Relaxed crystal structures

Co2(AsO4)Cl (P21/m), relaxed in r2SCAN+U:
{"group": "P2_1/m", "cell": {"a": 4.979, "b": 6.672, "c": 6.792, "beta": 90.78}, "sites": [["Co", "2a", 0, 0, 0], ["Co", "2e", 0.3486, 0.25, 0.2648], ["As", "2e", 0.4928, 0.25, 0.7622], ["O", "2e", 0.245, 0.25, 0.9395], ["O", "2e", 0.3302, 0.25, 0.5493], ["O", "4f", 0.308, 0.5468, 0.1989], ["Cl", "2e", 0.8352, 0.25, 0.2424]]}

Co(ClO2)Cl2 (Cmcm), relaxed in r2SCAN+U:
{"group": "Cmcm", "cell": {"a": 9.699, "b": 7.382, "c": 6.841}, "sites": [["Co", "4a", 0, 0, 0], ["Cl", "4c", 0, 0.4057, 0.25], ["Cl", "8g", 0.1681, 0.956, 0.25], ["O", "8f", 0, 0.2988, 0.065]]}

CoAsO4 (P2/c), relaxed in r2SCAN+U:
{"group": "P2/c", "cell": {"a": 4.256, "b": 5.237, "c": 4.733, "beta": 91.32}, "sites": [["Co", "2f", 0.5, 0.6443, 0.25], ["As", "2e", 0, 0.1581, 0.25], ["O", "4g", 0.2277, 0.1092, 0.9297], ["O", "4g", 0.2588, 0.3861, 0.4121]]}

Co(ClO2)(ClO4)Cl (P21/m), relaxed in r2SCAN+U:
{"group": "P2_1/m", "cell": {"a": 7.843, "b": 7.817, "c": 5.894, "beta": 106.65}, "sites": [["Co", "2a", 0, 0, 0], ["Cl", "2e", 0.9825, 0.25, 0.2121], ["Cl", "2e", 0.3079, 0.25, 0.9185], ["Cl", "2e", 0.7232, 0.25, 0.5601], ["O", "2e", 0.4292, 0.25, 0.7796], ["O", "2e", 0.3945, 0.25, 0.1668], ["O", "4f", 0.1925, 0.0976, 0.8533], ["O", "4f", 0.8009, 0.0872, 0.6749]]}

Co(ClO2)(ClO4)Cl (P-1), relaxed in r2SCAN+U:
{"group": "P-1", "cell": {"a": 7.259, "b": 7.821, "c": 6.266, "alpha": 75.8, "beta": 108.3, "gamma": 94.32}, "sites": [["Co", "1a", 0, 0, 0], ["Co", "1c", 0, 0.5, 0], ["Cl", "2i", 0.9811, 0.2093, 0.2075], ["Cl", "2i", 0.3344, 0.2843, 0.9204], ["Cl", "2i", 0.756, 0.2988, 0.551], ["O", "2i", 0.4495, 0.3237, 0.768], ["O", "2i", 0.4411, 0.2025, 0.1516], ["O", "2i", 0.1732, 0.1682, 0.8293], ["O", "2i", 0.248, 0.4519, 0.9137], ["O", "2i", 0.7614, 0.1211, 0.708], ["O", "2i", 0.8396, 0.4468, 0.6628]]}
